Relaxed structures from a DFT study of interstitial H in amorphous In-Ga-Zn oxide (In:Ga:Zn = 2:1:2)

They can include metastable forms and reference structures, such as a clean host or a free molecule. Learned potentials proposed many of the starting structures, and made any amorphous part.

A periodic cell (Ga14HIn28O91Zn28, charge +1), relaxed in HSE06:
162
Lattice="12.6937 0 0 0 12.6937 0 0 0 12.6937" pbc="T T T"
O 9.996 0.308 0.203
In 10.421 9.029 0.251
Zn 6.812 9.969 0.315
O 3.875 6.312 0.387
Ga 5.642 6.606 0.438
O 6.92 8.057 0.448
O 8.796 10.494 0.394
O 0.368 12.551 0.55
In 2.674 4.724 1.149
In 1.16 10.662 1.219
O 2.754 1.624 1.285
O 1.984 8.681 1.317
Ga 4.563 2.005 1.397
O 5.806 11.277 1.395
In 11.541 1.104 1.486
Ga 9.076 11.934 1.551
O 4.508 3.814 1.662
In 0.049 7.635 1.74
In 8.099 2.776 1.786
O 12.016 9.743 1.805
O 11.94 4.62 1.884
O 9.958 7.875 1.933
O 7.935 0.712 2.029
H 0.027 4.051 2.057
O 6.303 6.103 2.089
In 8.129 7.071 2.051
O 1.7 6.332 2.232
O 10.06 2.494 2.521
In 4.156 10.713 2.532
O 4.439 8.708 2.675
O 10.559 12.139 2.723
O 5.186 0.998 2.779
O 1.738 3.732 2.821
Ga 2.85 7.734 2.814
O 2.234 11.303 2.904
Ga 6.535 12.344 2.867
In 1.873 1.683 3.118
O 8.055 11.239 3.078
Ga 10.65 4.123 3.198
O 9.334 5.423 3.165
O 12.589 1.385 3.287
O 7.177 3.653 3.303
In 5.315 4.685 3.425
Zn 11.322 10.429 3.503
O 12.273 7.054 3.683
O 7.534 8.239 3.677
Zn 10.336 7.163 3.825
In 0.932 5.282 3.893
O 3.849 6.388 3.892
In 9.321 0.575 4.02
In 5.631 7.658 4.05
O 5.246 11.484 4.153
O 1.992 8.511 4.378
O 11.909 4.111 4.618
In 8.359 9.902 4.572
O 10.202 9.007 4.743
Zn 1.827 10.64 4.731
In 4.742 0.838 4.836
O 7.323 0.87 4.763
O 4.954 3.038 4.807
O 2.679 1.063 4.917
Zn 6.92 2.773 4.993
Zn 8.234 5.361 4.961
O 6.354 5.861 5.016
Zn 12.068 1.995 5.075
Zn 0.066 8.416 5.066
O 12.528 10.457 5.063
O 10.159 1.993 5.224
O 9.926 6.113 5.626
O 9.498 11.804 5.577
O 1.255 5.804 5.831
In 2.981 7.35 5.866
O 4.918 8.325 5.976
O 7.136 10.452 6.134
O 7.986 3.791 6.273
O 2.973 10.819 6.252
Zn 4.233 3.808 6.415
In 11.806 5.379 6.423
In 5.006 10.518 6.39
Ga 1.91 1.551 6.547
O 0.17 1.029 6.579
O 11.939 7.549 6.607
In 7.596 12.533 6.567
O 5.407 12.684 6.644
Ga 9.511 2.821 6.665
O 2.275 3.345 6.692
In 11.196 11.18 6.654
Zn 5.855 6.668 6.813
In 9.902 7.857 6.755
O 3.788 5.688 6.913
O 7.842 7.793 7.092
O 10.825 3.811 7.46
Ga 2.086 5.005 7.482
O 1.981 8.214 7.527
O 5.251 2.705 7.623
O 8.507 1.642 7.742
O 9.998 9.697 7.796
Zn 2.012 10.28 7.84
Zn 4.519 0.938 8.1
In 7.785 9.679 8.067
O 0.131 10.811 8.106
O 2.562 0.991 8.175
Zn 0.293 7.574 8.201
In 6.996 3.461 8.261
O 6.414 5.526 8.303
O 0.498 5.591 8.326
O 10.878 12.465 8.394
Zn 0.161 0.123 8.456
O 5.825 10.527 8.529
O 8.083 11.809 8.482
Zn 7.918 6.677 8.766
O 9.855 6.385 8.924
Ga 9.424 0.628 9.035
Zn 2.27 2.58 9.337
O 2.881 4.586 9.291
Zn 2.803 7.983 9.275
Zn 11.305 10.036 9.278
In 10.358 4.231 9.419
O 4.582 7.361 9.375
O 3.116 9.954 9.43
O 8.35 3.995 9.699
In 4.827 5.396 9.733
O 11.964 8.19 9.73
O 7.293 8.429 9.74
O 5.482 0.646 9.772
O 0.469 3.19 9.817
Ga 6.727 12.004 9.776
O 10.419 2.084 10.092
In 5.265 9.223 10.063
O 5.662 3.567 10.391
In 1.108 5.181 10.395
O 0.413 0.436 10.486
Ga 10.747 6.98 10.483
O 8.394 0.319 10.605
Ga 12.166 2.017 10.763
O 1.852 7.192 10.797
Ga 4.939 1.988 10.93
O 11.469 5.264 10.898
O 3.111 2.003 10.996
Zn 2.903 10.461 11.238
O 10.86 10.516 11.151
Zn 7.296 4.218 11.341
Zn 0.478 8.489 11.271
O 6.339 10.984 11.275
Zn 7.662 7.52 11.379
O 6.41 5.951 11.544
Zn 9.331 11.61 11.517
Zn 12.368 11.651 11.53
O 9.517 7.68 11.599
Zn 9.259 1.779 11.745
O 1.016 10.239 11.807
O 4.296 9.132 11.895
In 2.015 0.772 12.218
O 1.278 4.632 12.374
Zn 2.966 7.843 12.386
Zn 5.153 12.127 12.413
O 11.892 2.438 12.534
O 12.009 7.643 12.549
O 3.234 11.824 12.549
O 5.453 1.395 12.6
O 8.371 3.246 12.561
Zn 12.049 4.393 12.619

A periodic cell (Ga14HIn28O91Zn28, charge -1), relaxed in r2SCAN:
162
Lattice="12.6937 0 0 0 12.6937 0 0 0 12.6937" pbc="T T T"
O 10.07 0.366 0.196
In 10.387 9.147 0.214
O 3.874 6.339 0.338
Zn 6.834 9.97 0.297
Zn 12.264 4.43 0.376
Ga 5.636 6.638 0.437
O 6.934 8.068 0.415
O 8.769 10.587 0.392
O 0.386 12.628 0.593
H 11.583 5.863 0.812
O 2.734 1.83 1.224
In 2.784 4.667 1.155
O 1.857 8.622 1.217
In 1.079 10.63 1.207
Ga 4.592 2.035 1.343
O 5.841 11.281 1.359
O 4.738 3.85 1.502
In 12.575 7.379 1.488
Ga 9.103 12.033 1.538
In 11.615 1.226 1.559
O 11.94 9.736 1.736
In 8.081 2.839 1.829
O 7.857 0.75 1.903
O 9.992 7.856 1.858
In 8.171 7.042 2.014
O 6.301 6.138 2.097
O 1.683 6.257 2.127
O 12.35 4.016 2.286
In 4.139 10.727 2.434
O 4.37 8.699 2.547
O 10.007 2.407 2.647
O 5.134 0.992 2.739
Ga 2.755 7.718 2.714
O 10.598 12.183 2.707
Ga 6.537 12.363 2.824
O 2.215 11.278 2.853
In 1.914 1.855 3.14
O 9.428 5.342 3.124
O 8.103 11.34 3.11
O 2.475 3.839 3.183
Ga 10.781 4.041 3.225
O 12.683 1.31 3.399
O 7.162 3.712 3.364
In 5.212 4.663 3.441
Zn 11.306 10.408 3.45
O 12.276 6.983 3.576
O 7.531 8.31 3.575
In 0.874 5.096 3.738
O 3.857 6.421 3.823
Zn 10.358 7.146 3.815
In 5.627 7.673 3.928
In 9.356 0.597 4.033
O 5.243 11.472 4.102
O 1.982 8.515 4.304
O 10.263 9.026 4.614
In 8.413 9.91 4.557
O 7.334 0.903 4.749
Zn 1.84 10.628 4.684
In 4.746 0.829 4.823
O 11.886 4.006 4.811
O 2.682 1.056 4.935
O 4.971 3.018 4.858
Zn 8.252 5.342 4.885
Zn 0.042 8.397 4.904
Zn 6.927 2.796 5.043
O 6.375 5.891 4.965
O 12.56 10.469 4.998
Zn 12.098 1.987 5.149
O 10.195 1.881 5.385
O 9.921 6.146 5.598
O 9.526 11.803 5.588
O 1.304 5.716 5.722
In 2.979 7.287 5.757
O 4.928 8.328 5.896
O 7.162 10.469 6.108
O 2.988 10.866 6.198
O 8.005 3.829 6.286
In 5.026 10.503 6.319
In 11.869 5.406 6.407
Zn 4.24 3.778 6.47
O 11.985 7.583 6.511
O 0.159 0.95 6.628
Ga 1.914 1.455 6.571
In 11.287 11.247 6.607
In 7.631 12.557 6.567
O 5.428 12.677 6.632
Ga 9.537 2.877 6.708
Zn 5.959 6.73 6.743
O 3.8 5.657 6.875
In 9.943 7.785 6.9
O 2.302 3.243 6.962
O 7.828 7.785 7.078
O 2.05 8.244 7.443
O 10.825 3.885 7.503
Ga 2.093 5.033 7.459
O 5.267 2.667 7.658
O 10.006 9.737 7.732
O 8.505 1.705 7.803
Zn 2.053 10.321 7.794
In 7.802 9.687 8.046
Zn 4.496 0.892 8.088
Zn 0.334 7.668 8.112
O 0.186 10.869 8.067
O 2.541 0.855 8.203
In 7.01 3.488 8.3
O 6.393 5.555 8.265
O 0.523 5.67 8.271
Zn 0.221 0.14 8.545
O 5.832 10.553 8.502
O 8.123 11.831 8.49
O 10.902 12.442 8.499
Zn 7.929 6.651 8.793
O 9.907 6.585 8.882
Ga 9.46 0.696 9.078
Zn 2.284 2.636 9.227
Zn 2.796 7.986 9.215
Zn 11.26 10.21 9.24
O 2.888 4.671 9.318
In 10.408 4.395 9.444
O 4.579 7.407 9.365
O 3.09 9.976 9.431
O 12.009 8.375 9.579
O 8.372 4.238 9.696
In 4.836 5.436 9.741
O 7.274 8.44 9.716
O 5.466 0.623 9.757
O 0.484 3.242 9.758
Ga 6.752 12.026 9.751
O 10.418 2.179 10.099
In 5.263 9.259 10.057
O 5.737 3.569 10.35
In 1.073 5.224 10.426
O 0.399 0.54 10.544
Ga 10.895 7.167 10.545
O 8.367 0.427 10.618
Ga 12.175 2.159 10.792
O 11.59 5.434 10.789
O 1.836 7.257 10.767
O 3.124 2.026 10.898
Ga 4.948 2.009 10.877
Zn 0.58 8.735 11.067
O 10.823 10.642 11.126
Zn 2.946 10.56 11.235
Zn 7.668 7.51 11.34
O 6.381 10.99 11.252
Zn 7.322 4.253 11.366
O 6.387 5.968 11.524
O 9.495 7.779 11.541
Zn 9.284 11.709 11.507
Zn 12.281 11.795 11.605
Zn 9.368 1.877 11.806
O 1.039 10.44 11.753
O 4.282 9.186 11.906
In 2.029 0.828 12.196
O 11.99 7.942 12.235
O 1.395 4.505 12.364
Zn 2.938 7.872 12.351
Zn 5.222 12.162 12.373
O 5.474 1.414 12.546
O 11.809 2.564 12.551
O 8.399 3.314 12.594
O 3.306 11.907 12.565

A periodic cell (Ga14HIn28O91Zn28, charge -1), relaxed in HSE06:
162
Lattice="12.6937 0 0 0 12.6937 0 0 0 12.6937" pbc="T T T"
O 10.103 0.379 0.237
In 10.437 9.173 0.23
Zn 6.848 10.067 0.263
Zn 12.301 4.4 0.403
O 3.922 6.372 0.435
O 8.808 10.621 0.38
Ga 5.688 6.645 0.463
O 6.903 8.189 0.501
O 0.41 12.623 0.591
H 11.588 5.847 0.807
In 2.801 4.701 1.16
O 1.859 8.579 1.206
In 1.104 10.584 1.206
O 2.775 1.766 1.306
Ga 4.614 2.05 1.396
O 5.827 11.318 1.383
O 4.723 3.862 1.533
In 12.597 7.34 1.477
In 11.637 1.2 1.589
Ga 9.115 12.038 1.556
O 11.949 9.756 1.727
In 8.123 2.818 1.8
O 9.977 7.861 1.833
O 7.88 0.744 1.915
In 8.141 7.137 2.007
O 1.682 6.243 2.144
O 6.3 6.206 2.166
O 12.368 4.003 2.306
In 4.164 10.712 2.465
O 10.027 2.405 2.649
O 4.349 8.697 2.57
Ga 2.751 7.706 2.719
O 10.604 12.183 2.729
O 5.196 1.014 2.775
O 2.232 11.215 2.839
Ga 6.564 12.37 2.846
O 9.462 5.344 3.131
O 8.108 11.319 3.102
In 1.927 1.882 3.186
O 2.461 3.848 3.172
Ga 10.793 4.039 3.221
O 7.178 3.703 3.302
O 0.013 1.316 3.407
In 5.253 4.671 3.429
Zn 11.305 10.386 3.448
O 12.261 6.986 3.552
O 7.531 8.299 3.642
In 0.876 5.09 3.747
O 3.857 6.388 3.846
Zn 10.348 7.173 3.808
In 5.616 7.648 3.881
In 9.383 0.565 4.059
O 5.245 11.471 4.118
O 1.996 8.481 4.32
O 10.24 9.059 4.598
In 8.39 9.919 4.576
O 7.381 0.863 4.747
Zn 1.832 10.601 4.68
In 4.732 0.789 4.82
O 5.004 2.988 4.836
O 11.876 4.014 4.818
Zn 8.275 5.309 4.811
O 2.687 0.988 4.92
Zn 6.953 2.746 4.943
O 6.404 5.864 4.932
Zn 0.069 8.352 4.907
O 12.553 10.434 5
Zn 12.132 1.986 5.167
O 10.238 1.84 5.387
O 9.884 6.181 5.613
O 9.515 11.787 5.614
O 1.266 5.788 5.692
In 3.004 7.252 5.774
O 4.932 8.282 5.844
O 7.144 10.498 6.098
O 8.025 3.772 6.209
O 2.973 10.831 6.201
Zn 4.148 3.776 6.336
In 4.998 10.458 6.321
In 11.799 5.426 6.373
O 11.938 7.602 6.513
O 5.446 0.067 6.647
Ga 1.951 1.469 6.56
O 2.203 3.295 6.556
Zn 6.159 6.838 6.627
In 11.235 11.125 6.592
In 7.617 12.538 6.587
O 0.204 0.981 6.668
Ga 9.552 2.842 6.675
O 3.713 5.612 6.989
In 9.916 7.778 6.957
O 7.835 7.852 7.111
Ga 1.944 4.936 7.374
O 10.771 3.9 7.491
O 2.052 8.184 7.453
O 8.501 1.691 7.781
O 5.175 2.955 7.781
O 9.957 9.728 7.765
Zn 2.02 10.263 7.788
O 0.136 10.857 8.042
Zn 4.618 1.056 8.096
O 6.455 5.607 8.149
Zn 0.325 7.61 8.09
In 7.713 9.726 8.084
O 2.676 1.029 8.181
In 7.071 3.558 8.178
O 0.408 5.611 8.212
O 5.662 10.234 8.317
Zn 0.086 0.136 8.496
O 7.949 11.821 8.542
O 10.823 12.428 8.455
O 9.852 6.588 8.913
Zn 7.872 6.735 8.874
Ga 9.505 0.787 9.078
O 2.693 4.511 9.195
In 4.641 5.234 9.171
Zn 2.805 7.91 9.22
Zn 11.249 10.162 9.246
Zn 2.207 2.543 9.353
In 10.373 4.427 9.42
O 3.002 9.897 9.44
O 4.522 7.214 9.571
O 12.028 8.346 9.571
O 8.352 4.15 9.663
O 5.58 0.824 9.776
O 0.431 3.238 9.784
O 7.247 8.451 9.778
In 5.216 9.155 10.002
Ga 6.894 12.287 9.98
O 10.436 2.196 10.085
O 5.59 3.752 10.428
In 1.025 5.198 10.424
O 0.396 0.542 10.489
O 8.478 0.455 10.644
Ga 10.897 7.184 10.552
Ga 12.171 2.133 10.811
O 11.554 5.44 10.769
O 1.804 7.188 10.768
Ga 4.929 2.14 10.931
O 3.109 1.998 10.986
Zn 0.591 8.697 11.072
O 10.906 10.657 11.12
Zn 2.965 10.533 11.228
O 6.341 11.091 11.244
Zn 7.288 4.245 11.332
Zn 7.727 7.612 11.455
O 9.544 7.974 11.461
Zn 9.42 11.741 11.543
Zn 12.387 11.777 11.572
O 6.772 5.99 11.841
O 1.071 10.393 11.777
Zn 9.497 1.94 11.865
O 4.294 9.17 11.855
In 2.063 0.81 12.286
Zn 2.982 7.819 12.311
O 12.001 7.923 12.253
O 1.42 4.486 12.364
Zn 5.19 12.214 12.417
O 5.462 1.462 12.569
O 11.765 2.543 12.558
O 8.378 3.273 12.571
O 3.302 11.879 12.56

A periodic cell (Ga14HIn28O91Zn28, charge -1), relaxed in r2SCAN:
162
Lattice="12.6937 0 0 0 12.6937 0 0 0 12.6937" pbc="T T T"
O 8.492 5.785 0.027
Zn 12.196 4.379 0.105
O 10.044 0.293 0.183
In 10.481 9.146 0.221
Zn 6.843 9.915 0.278
O 8.806 10.522 0.413
Ga 5.598 6.643 0.547
O 6.924 8.026 0.498
O 0.405 12.592 0.606
O 3.806 6.528 0.745
O 2.789 1.799 1.195
In 2.696 4.768 1.198
Ga 4.64 2.05 1.334
O 2.407 9.018 1.326
In 1.131 10.676 1.26
O 5.815 11.228 1.341
In 11.547 1.177 1.482
O 4.634 3.872 1.581
Ga 9.106 11.962 1.558
In 12.235 7.245 1.736
O 11.788 5.068 1.828
O 10.091 7.774 1.845
O 12.015 9.713 1.755
In 8.237 6.848 1.945
In 7.922 2.902 2.036
O 7.948 0.694 2.074
O 1.543 6.479 2.126
O 6.248 6.106 2.226
O 10.083 2.59 2.421
In 4.077 10.641 2.378
O 5.188 1.002 2.729
Ga 2.841 7.773 2.723
O 10.593 12.207 2.732
O 4.531 8.705 2.812
Ga 6.511 12.263 2.799
O 2.25 11.482 2.899
Ga 10.635 4.25 3.038
In 2.004 1.712 3.092
O 2.167 3.836 3.051
O 8.081 11.22 3.128
O 0.004 1.545 3.182
O 9.188 5.398 3.302
Zn 11.358 10.483 3.447
In 5.054 4.763 3.481
In 0.841 5.263 3.748
O 7.794 8.071 3.733
O 12.165 7.007 3.833
O 3.73 6.406 3.864
In 9.243 0.58 4.015
Zn 10.192 7.233 3.979
In 5.787 7.64 4.032
O 5.232 11.466 4.086
O 1.939 8.557 4.314
O 11.845 4.125 4.528
Zn 7.095 2.949 4.612
O 10.387 9.12 4.573
In 8.489 9.862 4.609
Zn 1.887 10.653 4.66
In 4.884 0.865 4.845
O 7.26 0.949 4.845
O 5.092 3.089 4.79
O 2.797 1.166 4.944
Zn 12.012 2.117 4.887
Zn 12.631 8.543 5.012
O 12.612 10.61 5.001
O 6.262 5.829 5.056
O 10.127 1.985 5.229
Zn 8.165 5.541 5.197
O 9.573 11.882 5.628
O 9.899 6.193 5.732
In 2.943 7.315 5.741
O 1.244 5.641 5.781
O 4.925 8.3 5.939
O 7.203 10.405 6.133
O 0.081 0.915 6.248
O 7.932 3.784 6.204
In 5.052 10.476 6.212
O 3.012 10.836 6.197
In 11.837 5.412 6.339
Ga 1.823 1.427 6.499
Zn 4.312 3.743 6.475
In 11.52 11.725 6.53
Ga 9.486 2.883 6.643
O 11.98 7.591 6.605
In 7.627 12.521 6.592
O 5.404 12.593 6.667
O 3.759 5.604 6.793
Zn 5.714 6.725 6.961
O 2.283 3.164 7.067
O 7.831 7.651 7.183
In 9.972 7.731 7.156
O 10.807 3.879 7.443
Ga 2.091 4.996 7.462
O 2.053 8.207 7.455
O 5.188 2.544 7.664
O 8.527 1.749 7.835
Zn 2.09 10.259 7.774
O 9.931 9.662 7.911
O 2.351 0.717 8.144
Zn 4.394 0.774 8.101
In 7.812 9.581 8.114
O 0.212 10.851 8.059
Zn 0.368 7.62 8.168
In 6.96 3.382 8.344
O 6.325 5.412 8.259
O 0.538 5.637 8.331
O 8.168 11.836 8.479
O 11.047 12.621 8.467
O 5.92 10.479 8.567
Zn 0.502 12.656 8.748
Zn 7.899 6.466 8.88
O 9.987 6.477 8.97
Ga 9.489 0.675 9.069
O 4.62 7.352 9.084
Zn 2.269 2.633 9.18
Zn 2.831 7.966 9.233
Zn 11.311 10.126 9.205
O 2.915 4.669 9.325
In 10.398 4.315 9.444
O 3.11 9.942 9.42
O 5.431 0.524 9.743
O 8.335 4.355 9.713
O 12.098 8.295 9.688
Ga 6.761 11.955 9.734
O 0.46 3.214 9.769
In 4.85 5.411 9.815
O 7.283 8.219 9.817
In 5.332 9.109 10.035
O 10.368 2.183 10.181
O 5.807 3.491 10.325
In 1.11 5.209 10.403
O 8.394 0.352 10.603
O 0.449 0.504 10.625
Ga 10.911 7.109 10.577
O 3.132 1.974 10.803
Ga 4.97 1.962 10.839
Ga 12.148 2.09 10.767
O 1.958 7.22 10.827
O 11.526 5.32 10.963
O 10.894 10.629 11.101
Zn 0.599 8.586 11.24
Zn 2.966 10.499 11.224
O 6.458 10.966 11.279
O 9.595 8.06 11.38
Zn 7.343 4.338 11.508
Zn 7.802 7.394 11.506
Zn 9.295 11.61 11.492
O 6.049 5.93 11.567
Zn 12.332 11.726 11.653
O 4.375 9.134 11.848
O 1.056 10.329 11.801
Zn 9.151 1.758 11.857
In 2.057 0.824 12.189
Zn 5.227 12.115 12.341
O 1.386 4.584 12.359
O 12.043 7.686 12.407
Zn 2.987 7.937 12.418
O 5.433 1.37 12.523
O 11.977 2.486 12.55
O 3.305 11.873 12.514
H 9.433 5.596 12.631
O 8.084 3.03 12.687

A periodic cell (Ga14HIn28O91Zn28, charge -1), relaxed in HSE06:
162
Lattice="12.6937 0 0 0 12.6937 0 0 0 12.6937" pbc="T T T"
O 8.488 5.793 0.037
Zn 12.207 4.383 0.09
O 10.05 0.302 0.202
In 10.491 9.146 0.224
Zn 6.866 9.921 0.299
Ga 5.607 6.615 0.539
O 6.912 8.021 0.5
O 8.836 10.524 0.455
O 0.414 12.584 0.606
O 3.818 6.531 0.742
O 2.797 1.755 1.228
In 2.686 4.809 1.206
O 2.418 9.02 1.324
In 1.124 10.659 1.253
Ga 4.634 2.053 1.353
O 5.814 11.225 1.365
In 11.553 1.186 1.476
O 4.592 3.872 1.611
Ga 9.121 11.978 1.574
In 12.221 7.248 1.735
O 11.783 5.099 1.802
O 10.082 7.782 1.838
O 12.01 9.724 1.755
In 8.233 6.86 1.945
In 7.953 2.885 2.028
O 7.959 0.689 2.094
O 1.535 6.5 2.137
O 6.254 6.096 2.219
O 10.106 2.632 2.372
In 4.07 10.632 2.353
O 5.215 1.018 2.746
Ga 2.828 7.787 2.739
O 4.507 8.719 2.85
O 10.586 12.224 2.755
Ga 6.51 12.27 2.806
O 2.248 11.428 2.883
O 2.113 3.866 3.024
Ga 10.637 4.278 3.006
In 1.988 1.77 3.101
O 0.006 1.546 3.164
O 8.08 11.242 3.173
O 9.195 5.425 3.293
Zn 11.343 10.484 3.45
In 5.064 4.764 3.479
O 7.758 8.09 3.708
In 0.827 5.293 3.754
O 12.156 7.022 3.825
O 3.735 6.4 3.857
Zn 10.19 7.248 3.978
In 5.772 7.622 4.008
In 9.223 0.532 4.055
O 5.209 11.473 4.071
O 1.93 8.527 4.336
O 11.829 4.146 4.504
Zn 7.095 2.925 4.609
O 10.352 9.134 4.563
In 8.46 9.845 4.614
Zn 1.863 10.633 4.645
In 4.875 0.881 4.844
O 5.09 3.099 4.785
O 7.25 0.926 4.87
O 2.795 1.195 4.929
Zn 11.984 2.128 4.85
O 6.27 5.833 5.035
Zn 12.617 8.537 5.035
O 12.592 10.605 5.008
O 10.104 1.985 5.206
Zn 8.177 5.514 5.162
O 9.886 6.21 5.732
In 2.959 7.312 5.75
O 9.576 11.881 5.67
O 1.209 5.627 5.784
O 4.928 8.298 5.913
O 7.176 10.385 6.139
In 5.027 10.474 6.08
O 0.087 0.935 6.21
O 7.938 3.782 6.184
O 3.001 10.807 6.173
In 11.813 5.414 6.319
Ga 1.823 1.439 6.493
Zn 4.313 3.738 6.486
In 11.542 11.771 6.521
Ga 9.485 2.884 6.632
O 11.948 7.577 6.615
In 7.596 12.487 6.597
O 5.378 12.56 6.643
O 3.736 5.601 6.782
Zn 5.773 6.721 6.923
O 2.288 3.166 7.065
O 7.805 7.641 7.2
In 9.948 7.707 7.183
O 10.794 3.899 7.433
Ga 2.081 4.989 7.456
O 2.047 8.188 7.454
O 5.21 2.518 7.643
O 8.536 1.787 7.847
Zn 2.088 10.242 7.763
O 9.883 9.613 7.959
O 0.202 10.863 8.05
O 2.35 0.722 8.129
Zn 4.414 0.75 8.106
In 7.792 9.562 8.129
O 6.304 5.386 8.244
Zn 0.359 7.595 8.16
In 6.959 3.372 8.341
O 0.556 5.63 8.347
O 11.056 12.655 8.442
O 8.166 11.871 8.468
O 5.978 10.478 8.662
Zn 0.51 12.656 8.759
Zn 7.88 6.436 8.894
Ga 9.492 0.683 9.049
O 9.981 6.469 8.975
O 4.623 7.336 9.111
Zn 2.28 2.632 9.193
Zn 2.842 7.969 9.23
Zn 11.3 10.112 9.2
O 2.93 4.663 9.329
In 10.389 4.318 9.438
O 3.113 9.941 9.402
O 8.328 4.37 9.7
O 12.096 8.288 9.684
O 5.447 0.517 9.757
O 0.485 3.22 9.784
In 4.855 5.395 9.806
O 7.282 8.179 9.835
Ga 6.783 11.95 9.759
In 5.345 9.072 10.042
O 10.391 2.21 10.176
O 5.806 3.472 10.306
In 1.134 5.21 10.403
O 8.44 0.355 10.595
O 0.456 0.51 10.632
Ga 10.912 7.105 10.569
O 3.137 1.955 10.817
Ga 4.972 1.953 10.846
Ga 12.163 2.099 10.769
O 1.96 7.228 10.827
O 11.526 5.322 10.945
O 10.9 10.637 11.101
Zn 0.592 8.58 11.236
Zn 2.974 10.503 11.205
O 6.534 11.015 11.34
O 9.614 8.059 11.392
Zn 7.339 4.321 11.504
Zn 7.822 7.4 11.529
Zn 9.3 11.61 11.519
O 6.034 5.891 11.571
Zn 12.352 11.721 11.651
Zn 9.173 1.764 11.846
O 4.384 9.15 11.829
O 1.07 10.321 11.805
In 2.07 0.812 12.207
O 1.399 4.608 12.36
O 12.047 7.698 12.422
Zn 3.009 7.942 12.417
Zn 5.252 12.13 12.358
O 5.427 1.392 12.54
O 3.329 11.882 12.485
O 11.998 2.485 12.55
H 9.427 5.614 12.642
O 8.09 3.023 12.684

A periodic cell (Ga14In28O91Zn28), relaxed in r2SCAN:
161
Lattice="12.6937 0 0 0 12.6937 0 0 0 12.6937" pbc="T T T"
Zn 12.182 4.346 0.076
O 9.992 0.374 0.195
In 10.497 9.163 0.29
Zn 6.888 9.95 0.293
O 8.836 10.57 0.416
O 6.9 8.073 0.5
O 0.433 12.557 0.49
Ga 5.604 6.698 0.583
O 3.799 6.622 0.911
O 2.793 1.786 1.194
In 2.712 4.78 1.167
In 1.151 10.651 1.236
Ga 4.637 2.067 1.271
O 2.509 9.061 1.343
O 5.772 11.244 1.284
In 11.656 1.075 1.472
O 4.669 3.888 1.519
Ga 9.101 12.045 1.557
In 8.39 2.952 1.706
O 11.795 4.979 1.843
In 12.193 7.132 1.751
O 12.005 9.73 1.766
In 8.299 6.589 1.852
O 10.07 7.706 1.948
O 1.515 6.477 2.123
O 7.979 0.879 2.171
O 6.252 6.099 2.257
In 4.083 10.579 2.396
O 10.267 2.403 2.477
O 5.237 1.087 2.684
Ga 2.919 7.723 2.664
O 10.578 12.217 2.736
Ga 6.464 12.33 2.686
O 8.912 4.67 2.86
O 4.609 8.674 2.88
O 2.253 11.484 2.875
O 2.221 3.839 3.025
O 8.001 11.273 2.981
In 2.033 1.72 3.097
Ga 10.719 4.12 3.08
O 0.049 1.436 3.272
In 5.007 4.783 3.443
Zn 11.386 10.537 3.448
In 0.921 5.261 3.764
O 12.112 7.002 3.85
O 7.901 7.961 3.774
O 3.677 6.38 3.877
In 9.274 0.719 4.022
Zn 10.15 7.503 3.996
O 5.265 11.508 4.014
In 5.855 7.597 4.089
O 1.974 8.586 4.258
O 11.922 4.089 4.528
In 8.357 9.92 4.47
O 5.045 3.115 4.688
O 10.312 9.343 4.69
Zn 1.884 10.707 4.651
In 4.884 0.828 4.76
O 2.828 1.111 4.915
O 7.3 1.133 4.916
Zn 12.112 1.991 5.032
Zn 0.069 8.49 4.967
O 12.61 10.544 5.016
O 6.188 5.77 5.094
O 10.201 2.051 5.276
O 9.871 6.235 5.529
O 9.421 11.878 5.519
Zn 6.751 2.904 5.587
Zn 7.993 5.839 5.676
In 2.933 7.38 5.715
O 1.233 5.758 5.766
O 4.931 8.304 5.978
O 7.151 10.337 6.095
In 11.83 5.444 6.235
O 2.977 10.852 6.21
Zn 4.285 3.873 6.38
O 8.057 3.985 6.445
In 4.997 10.455 6.36
Ga 2.014 1.564 6.521
In 11.127 11.076 6.547
In 7.589 12.485 6.516
O 0.259 1.105 6.555
O 11.969 7.609 6.582
O 5.429 12.586 6.601
Ga 9.552 2.923 6.701
O 2.387 3.358 6.726
O 3.741 5.716 6.834
Zn 5.458 6.807 7.213
O 7.907 7.55 7.157
In 10.006 7.666 7.176
O 5.526 2.645 7.302
O 10.864 3.97 7.445
Ga 2.079 5.035 7.445
O 2.019 8.245 7.433
O 8.52 1.793 7.836
O 9.986 9.668 7.84
Zn 1.971 10.313 7.763
Zn 4.615 0.965 8.001
In 7.796 9.54 8.048
O 0.09 10.817 8.042
O 2.696 1.021 8.143
Zn 0.364 7.606 8.162
O 10.861 12.533 8.213
Zn 0.109 0.145 8.347
O 6.311 5.463 8.344
O 0.552 5.647 8.333
O 8.116 11.786 8.402
In 7.043 3.455 8.497
O 5.89 10.415 8.516
Ga 9.434 0.622 8.97
Zn 7.915 6.454 8.964
O 10.005 6.51 9.008
O 4.609 7.376 9.074
Zn 2.823 8.04 9.208
Zn 2.303 2.595 9.286
O 2.915 4.599 9.283
O 3.073 9.988 9.349
Zn 11.359 10.036 9.293
In 10.463 4.347 9.453
O 5.576 0.642 9.657
O 12.119 8.235 9.721
Ga 6.782 11.957 9.716
O 0.492 3.217 9.764
O 8.405 4.429 9.773
O 7.336 8.223 9.813
In 4.786 5.407 9.866
O 10.412 2.155 10.09
In 5.387 9.095 10.067
O 5.802 3.494 10.278
O 0.445 0.48 10.371
In 1.129 5.205 10.389
O 8.429 0.282 10.538
Ga 12.182 2.048 10.721
Ga 10.907 7.095 10.675
O 2.026 7.193 10.82
O 3.2 2.05 10.922
Ga 5.039 1.96 10.867
O 11.587 5.318 10.964
Zn 2.945 10.514 11.142
O 10.956 10.651 11.107
O 6.429 10.949 11.224
Zn 0.621 8.488 11.276
O 9.643 8.206 11.363
Zn 12.499 11.687 11.444
Zn 9.382 11.628 11.505
Zn 7.399 4.55 11.559
O 5.836 5.913 11.612
Zn 7.902 7.426 11.575
Zn 9.202 1.757 11.674
O 4.344 9.164 11.806
O 1.079 10.237 11.805
In 2.064 0.85 12.161
Zn 5.17 12.068 12.288
O 1.385 4.598 12.355
O 12.019 7.653 12.447
Zn 3.024 7.943 12.414
O 3.264 11.88 12.429
O 5.475 1.312 12.523
O 12.025 2.429 12.518
O 7.986 2.934 12.461
O 8.44 5.829 12.615
